Relaxed surfaces of BaZnBi2 (I4/mmm)

Miller indices refer to the conventional cell with roughly a = 4.6 Å, c = 23.6 Å. A slab's termination, or an adsorbate's site, needn't be the most stable one. Unless it was free, the lattice is the bulk crystal's, which may come from another functional.

A (101) slab (6 Ba, 12 Bi and 6 Zn atoms), relaxed in PBEsol with the first 8 atoms held:
24
Lattice="4.6042 0 0 -2.3021 11.8134 0 0 0 28.5426" pbc="T T F"
Bi 2.302 11.365 12.416
Bi 2.302 3.604 13.221
Zn 0 5.234 13.545
Ba 2.302 8.135 14.121
Bi 0 10.916 14.674
Ba 0 1.884 15.227
Zn 2.302 4.785 15.803
Bi 0 6.415 16.127
Bi 0 0.251 8.012
Bi 2.302 4.906 8.548
Zn 0 5.967 9.472
Ba 2.302 8.788 9.459
Bi 0 11.594 9.967
Ba 0 2.723 10.576
Zn 2.302 5.696 11.291
Bi 0 7.485 11.739
Bi 2.302 10.553 17.187
Bi 2.302 2.55 17.614
Zn 0 4.343 18.062
Ba 2.302 7.336 18.732
Bi 0 10.199 19.249
Ba 0 1.186 19.796
Zn 2.302 4.072 19.872
Bi 0 5.114 20.808

A (101) slab (12 Ba, 24 Bi and 12 Zn atoms), relaxed in PBEsol with the first 18 atoms held:
48
Lattice="4.6042 0 0 0 23.6268 0 0 0 29.3477" pbc="T T F"
Bi 2.302 11.365 12.416
Bi 0 23.178 12.416
Bi 2.302 3.604 13.221
Bi 0 15.417 13.221
Zn 0 5.234 13.545
Zn 2.302 17.047 13.545
Ba 2.302 8.135 14.121
Ba 0 19.948 14.121
Bi 0 10.916 14.674
Bi 2.302 22.73 14.674
Ba 0 1.884 15.227
Ba 2.302 13.698 15.227
Zn 2.302 4.785 15.803
Zn 0 16.599 15.803
Bi 0 6.415 16.127
Bi 2.302 18.228 16.127
Bi 2.302 10.468 16.932
Bi 0 22.281 16.932
Bi 0 0.254 8.016
Bi 2.302 4.977 8.525
Bi 0 16.682 8.563
Zn 0 6.035 9.441
Zn 2.302 17.739 9.487
Ba 0 20.608 9.459
Ba 2.302 8.952 9.667
Bi 2.302 23.411 9.977
Bi 0 11.678 10.305
Ba 0 2.746 10.562
Ba 2.302 14.501 10.647
Zn 2.302 5.682 11.278
Zn 0 17.504 11.292
Bi 2.302 19.287 11.729
Bi 0 7.475 11.756
Bi 2.302 2.544 17.592
Bi 0 14.359 17.619
Zn 0 4.337 18.07
Zn 2.302 16.142 18.055
Ba 0 19.145 18.7
Ba 2.302 7.273 18.786
Bi 2.302 21.968 19.042
Bi 0 10.235 19.371
Ba 0 1.067 19.681
Zn 2.302 3.984 19.907
Ba 2.302 13.038 19.889
Zn 0 15.906 19.861
Bi 0 5.042 20.823
Bi 2.302 16.964 20.785
Bi 2.302 9.765 21.332

A (105) slab (16 Ba, 32 Bi and 16 Zn atoms), relaxed in PBEsol with the first 26 atoms held:
64
Lattice="9.2084 0 0 -2.3021 16.3324 0 0 0 28.8656" pbc="T T F"
Bi 2.302 1.309 12.445
Bi 6.906 1.309 12.445
Ba 2.302 7.831 12.434
Ba 6.906 7.831 12.434
Bi 2.302 11.465 12.8
Bi 6.906 11.465 12.8
Bi 0 5.289 13.154
Bi 4.604 5.289 13.154
Ba 2.302 15.1 13.165
Ba 6.906 15.1 13.165
Zn 0 2.488 13.616
Zn 4.604 2.488 13.616
Bi 0 9.843 14.433
Bi 4.604 9.843 14.433
Zn 2.302 0.865 15.249
Zn 6.906 0.865 15.249
Ba 2.302 4.586 15.7
Ba 6.906 4.586 15.7
Bi 0 14.396 15.712
Bi 4.604 14.396 15.712
Bi 2.302 8.22 16.066
Bi 6.906 8.22 16.066
Bi 0 2.044 16.421
Bi 4.604 2.044 16.421
Ba 2.302 11.855 16.432
Ba 6.906 11.855 16.432
Bi 4.604 16.087 8.306
Bi 2.304 4.5 9.032
Bi 6.905 4.527 9.028
Zn 2.302 7.191 8.966
Zn 6.905 7.217 8.993
Ba 2.294 11.117 9.33
Ba 6.913 11.102 9.333
Bi 2.214 14.679 9.446
Bi 6.994 14.671 9.44
Bi 0.009 8.486 9.626
Bi 4.594 8.492 9.619
Ba -0.039 2.031 9.951
Ba 4.644 2.032 9.952
Zn 0 5.629 10.283
Zn 4.605 5.632 10.289
Bi 4.606 13.214 11.048
Bi -0.002 13.05 11.323
Zn 2.301 4.153 11.88
Zn 6.907 4.163 11.879
Zn 2.303 15.532 16.986
Zn 6.905 15.522 16.987
Bi 4.606 6.635 17.542
Bi -0.002 6.471 17.818
Zn -0.001 14.054 18.577
Zn 4.604 14.056 18.583
Ba 2.263 1.321 18.913
Ba 6.945 1.322 18.914
Bi 0.01 11.193 19.246
Bi 4.595 11.2 19.24
Bi 2.39 5.007 19.42
Bi 6.818 5.015 19.426
Ba 2.31 8.568 19.535
Ba 6.9 8.583 19.532
Bi 2.3 15.186 19.834
Bi 6.907 15.158 19.838
Zn 2.303 12.495 19.9
Zn 6.907 12.469 19.873
Bi 0 3.599 20.56

A (103) slab (6 Ba, 12 Bi and 6 Zn atoms), relaxed in PBEsol with the first 8 atoms held:
24
Lattice="4.6042 0 0 -2.3021 13.489 0 0 0 27.1394" pbc="T T F"
Bi 2.302 12.31 11.855
Ba 2.302 8.696 12.38
Zn 2.302 4.977 12.844
Bi 0 6.404 13.694
Bi 0 11.132 13.832
Bi 2.302 2.371 13.97
Zn 0 3.798 14.821
Ba 0 0.079 15.284
Bi 0 1.081 7.99
Ba 2.302 11.029 8.524
Zn 2.302 7.241 9.219
Bi 0 8.662 9.504
Bi 2.302 0.052 9.713
Bi 2.302 4.663 9.91
Zn 0 6.032 10.835
Ba 0 2.464 11.305
Bi 2.302 9.853 15.919
Ba 2.302 6.31 16.339
Zn 2.302 2.74 16.798
Bi 0 8.803 17.745
Bi 0 4.088 17.754
Bi 2.302 0.112 18.176
Zn 0 1.528 18.466
Ba 2.302 11.222 19.04

A (102) slab (10 Ba, 20 Bi and 10 Zn atoms), relaxed in PBEsol with the first 16 atoms held:
40
Lattice="4.6042 0 0 0 24.9364 0 0 0 27.5442" pbc="T T F"
Zn 2.302 5.384 12.179
Bi 0 11.618 12.179
Zn 2.302 17.852 12.179
Bi 0 24.086 12.179
Bi 0 6.928 12.792
Ba 2.302 14.254 13.226
Ba 0 20.601 13.271
Bi 2.302 2.99 13.705
Zn 0 4.534 14.318
Bi 2.302 10.768 14.318
Zn 0 17.002 14.318
Bi 2.302 23.236 14.318
Bi 2.302 18.546 14.932
Ba 0 0.935 15.365
Ba 2.302 7.282 15.41
Bi 0 14.608 15.844
Bi 0 0.747 7.981
Ba 0 22.325 9.08
Bi 2.302 5.092 9.265
Bi 2.302 0.065 9.881
Zn 0 6.05 10.212
Bi 2.302 12.307 10.274
Zn 0 18.698 10.387
Bi 2.302 20.155 10.425
Ba 0 2.702 10.984
Ba 2.302 8.853 11.043
Bi 0 16.277 11.525
Bi 0 10.046 16.299
Zn 2.302 3.828 16.431
Zn 2.302 16.216 16.592
Bi 0 22.283 16.593
Bi 0 5.313 17.149
Ba 2.302 12.614 17.433
Ba 0 18.867 17.613
Bi 2.302 1.452 18.221
Zn 0 2.893 18.256
Zn 0 15.515 18.41
Bi 2.302 21.558 18.574
Bi 2.302 16.457 19.431
Ba 0 24.162 19.442

A (100) slab (10 Ba, 20 Bi and 10 Zn atoms), relaxed in PBEsol with the first 16 atoms held:
40
Lattice="4.6042 0 0 0 23.1739 0 0 0 27.3105" pbc="T T F"
Bi 0 0 12.504
Bi 2.302 4.132 12.504
Zn 0 5.793 12.504
Ba 2.302 8.751 12.504
Bi 0 11.587 12.504
Ba 2.302 14.423 12.504
Zn 0 17.38 12.504
Bi 2.302 19.042 12.504
Bi 2.302 0 14.806
Ba 0 2.836 14.806
Zn 2.302 5.793 14.806
Bi 0 7.455 14.806
Bi 2.302 11.587 14.806
Bi 0 15.719 14.806
Zn 2.302 17.38 14.806
Ba 0 20.338 14.806
Bi 0 0 8.073
Bi 0 7.216 9.968
Bi 0 15.958 9.968
Bi 2.302 0 10.084
Ba 0 2.921 10.155
Ba 0 20.253 10.155
Zn 2.302 5.954 10.461
Bi 2.302 11.587 10.459
Zn 2.302 17.22 10.461
Bi 0 11.587 16.908
Bi 2.302 3.962 17.025
Bi 2.302 19.212 17.025
Zn 0 5.805 17.139
Zn 0 17.368 17.139
Ba 2.302 8.791 17.178
Ba 2.302 14.383 17.178
Bi 0 0 17.345
Zn 2.302 5.831 19.009
Zn 2.302 17.343 19.009
Ba 0 2.915 19.375
Ba 0 20.259 19.375
Bi 2.302 0 19.452
Bi 0 7.045 19.698
Bi 0 16.129 19.698

A (114) slab (8 Ba, 16 Bi and 8 Zn atoms), relaxed in PBEsol with the first 16 atoms held:
32
Lattice="6.5113 0 0 3.2556 13.2911 0 0 0 25.5247" pbc="T T F"
Bi 3.256 4.904 10.738
Zn 1.628 2.658 11.343
Zn 4.883 2.658 11.343
Bi 4.883 9.304 11.343
Bi 8.139 9.304 11.343
Ba 3.256 12.574 11.314
Ba 6.511 6.034 11.373
Bi 3.256 0.412 11.948
Bi 6.511 3.309 13.576
Zn 1.628 1.063 14.181
Zn 4.883 1.063 14.181
Ba 3.256 4.439 14.211
Bi 4.883 7.709 14.181
Bi 8.139 7.709 14.181
Ba 6.511 10.979 14.152
Bi 3.256 12.108 14.787
Bi 6.511 6.323 7.572
Ba 3.256 7.606 8.479
Ba 3.256 0.762 8.588
Zn 1.401 4.368 8.693
Zn 5.111 4.368 8.693
Bi 4.912 10.788 8.685
Bi 8.111 10.788 8.685
Bi 6.511 1.992 9.033
Bi 3.256 1.73 16.492
Bi 1.6 6.225 16.84
Bi 4.912 6.225 16.84
Zn 5.111 12.644 16.832
Zn 7.912 12.644 16.832
Ba 6.511 2.959 16.937
Ba 3.256 9.406 17.045
Bi 6.511 10.689 17.953

A (118) slab (10 Ba, 20 Bi and 10 Zn atoms), relaxed in PBEsol with the first 10 atoms held:
40
Lattice="6.5113 0 0 3.2556 17.4312 0 0 0 26.5299" pbc="T T F"
Ba 6.511 17.289 12.138
Ba 6.511 8.655 12.228
Bi 6.511 0.72 13.106
Zn 1.628 3.04 13.265
Zn 4.883 3.04 13.265
Bi 4.883 11.756 13.265
Bi 8.139 11.756 13.265
Bi 6.511 5.361 13.424
Ba 3.256 14.857 14.302
Ba 3.256 6.222 14.392
Ba 6.511 13.518 8.089
Bi 6.511 5.495 8.6
Bi 6.511 10.037 8.724
Bi 4.9 16.475 8.954
Bi 8.123 16.475 8.954
Zn 5.101 7.76 9.146
Zn 7.922 7.76 9.146
Ba 6.511 2.198 9.989
Ba 3.256 10.961 10.148
Bi 3.256 3.199 10.873
Zn 1.545 5.412 10.97
Zn 4.966 5.412 10.97
Bi 4.859 14.2 11.071
Bi 8.164 14.2 11.071
Bi 3.256 7.716 11.225
Bi 6.511 15.796 15.305
Bi 4.908 9.311 15.459
Bi 8.114 9.311 15.459
Zn 1.545 0.669 15.56
Zn 4.966 0.669 15.56
Bi 3.256 2.882 15.657
Ba 6.511 12.551 16.382
Ba 6.511 3.883 16.541
Zn 4.666 15.752 17.383
Zn 8.357 15.752 17.383
Bi 1.644 7.037 17.576
Bi 4.867 7.037 17.576
Bi 3.256 13.474 17.806
Bi 6.511 0.586 17.929
Ba 3.256 9.994 18.441
